Relaxed structures: GaAs0.3125Sb0.6875/Al0.875Ga0.125As0.4375Sb0.5625 on GaSb(001)

Each layer is strained to the substrate's lattice, and an alloy is one quasirandom cell.

Bulk Al0.875Ga0.125As0.4375Sb0.5625, strained in its (001) plane (14 Al, 7 As, 2 Ga and 9 Sb atoms), relaxed in r2SCAN+rVV10:
32
Lattice="8.6394 0 0 0 8.6394 0 0 0 11.5333" pbc="T T T"
Al 0.031 4.191 0.634
Al 0.119 0.121 0.722
Al 4.301 4.316 0.749
Al 4.188 0.012 0.836
As 2.114 0.046 2.226
Sb 6.51 0.033 2.21
Sb 2.126 4.295 2.235
Sb 6.523 4.287 2.224
Al 2.043 6.594 3.592
Al 2.148 2.066 3.698
Al 6.617 6.49 3.724
Al 6.484 2.148 3.823
As 0.051 2.143 5.079
As 4.261 2.138 5.068
As 0.066 6.499 5.089
Sb 4.277 6.499 5.069
Al 0.109 0.008 6.408
Al 0.124 4.312 6.387
Ga 4.213 0.105 6.507
Al 4.186 4.199 6.481
As 2.123 0.029 7.872
Sb 6.504 0.038 7.858
As 2.121 4.285 7.869
Sb 6.505 4.278 7.856
Al 2.055 2.156 9.249
Ga 2.145 6.48 9.173
Al 6.474 6.492 9.328
Al 6.606 2.142 9.447
As 0.069 2.134 10.773
Sb 4.275 2.141 10.774
Sb 0.047 6.496 10.788
Sb 4.257 6.504 10.783

A superlattice of the two layers (22 Al, 20 As, 26 Ga and 28 Sb atoms), relaxed in r2SCAN:
96
Lattice="8.6394 0 0 0 8.6394 0 0 0 34.8181" pbc="T T T"
Ga 0.035 4.335 0.63
Ga 4.294 4.222 0.722
Ga 0.075 8.628 0.778
Ga 4.228 0.074 0.87
As 2.12 0 2.238
Sb 2.13 4.313 2.216
Sb 6.516 4.317 2.176
Sb 6.505 0.005 2.281
Ga 2.049 2.068 3.639
Ga 6.619 2.194 3.738
Ga 2.143 6.563 3.676
Ga 6.49 6.45 3.768
As 0.045 2.163 5.123
Sb 4.302 2.165 5.071
As 0.029 6.479 5.082
As 4.287 6.473 5.066
Ga 0.01 8.628 6.416
Ga 0.104 4.337 6.475
Ga 4.212 4.417 6.516
Ga 4.317 8.537 6.457
As 2.152 4.347 7.933
Sb 6.489 8.62 7.947
Sb 6.484 4.343 7.953
Sb 2.156 8.625 7.954
Ga 2.163 2.275 9.361
Ga 2.147 6.377 9.388
Ga 6.473 2.15 9.466
Ga 6.493 6.494 9.5
Sb 0.033 2.172 10.957
Sb 4.284 2.173 10.967
Sb 0.037 6.471 10.966
Sb 4.285 6.47 10.969
Ga 4.191 0 12.521
Ga 4.327 4.323 12.509
Ga 8.631 4.333 12.483
Ga 0.128 8.628 12.499
Sb 6.494 8.629 13.919
Sb 2.144 4.331 13.992
Sb 6.494 4.337 14.039
As 2.143 8.625 13.981
Ga 2.085 2.062 15.381
Ga 6.571 2.113 15.471
Ga 6.489 6.538 15.545
Ga 2.143 6.572 15.459
As 0.036 2.112 16.826
Sb 4.3 2.123 16.872
As 0.025 6.527 16.866
As 4.288 6.542 16.856
Al 0.02 4.302 18.098
Al 0.087 0.016 18.235
Al 4.308 4.449 18.211
Al 4.215 8.536 18.355
As 2.114 0 19.712
Sb 2.127 4.327 19.696
Sb 6.519 4.326 19.707
Sb 6.51 8.634 19.749
Al 2.041 6.583 21.121
Al 2.149 2.066 21.151
Al 6.483 2.159 21.293
Al 6.623 6.477 21.276
As 0.056 2.147 22.561
As 4.257 2.142 22.555
As 0.072 6.492 22.629
Sb 4.275 6.489 22.601
Al 0.109 0.019 23.924
Al 0.124 4.298 23.912
Ga 4.21 0.111 24.018
Al 4.183 4.187 24.001
As 2.122 0.035 25.398
Sb 6.503 0.044 25.386
As 2.121 4.275 25.395
Sb 6.504 4.271 25.386
Ga 2.144 6.474 26.704
Al 2.058 2.158 26.787
Al 6.474 6.491 26.861
Al 6.608 2.143 26.989
As 0.074 2.138 28.319
Sb 4.273 2.147 28.32
Sb 0.048 6.489 28.332
Sb 4.255 6.496 28.326
Al 0.033 4.187 29.734
Al 0.128 0.121 29.798
Al 4.295 4.313 29.848
Al 4.175 0.013 29.906
As 2.116 0.049 31.323
Sb 6.506 0.037 31.257
Sb 6.52 4.277 31.33
Sb 2.124 4.287 31.356
Al 2.042 6.601 32.7
Al 2.15 2.055 32.835
Al 6.619 6.515 32.784
Al 6.481 2.114 32.914
As 0.025 2.112 34.195
As 4.287 2.1 34.201
As 0.04 6.531 34.162
Sb 4.301 6.517 34.155
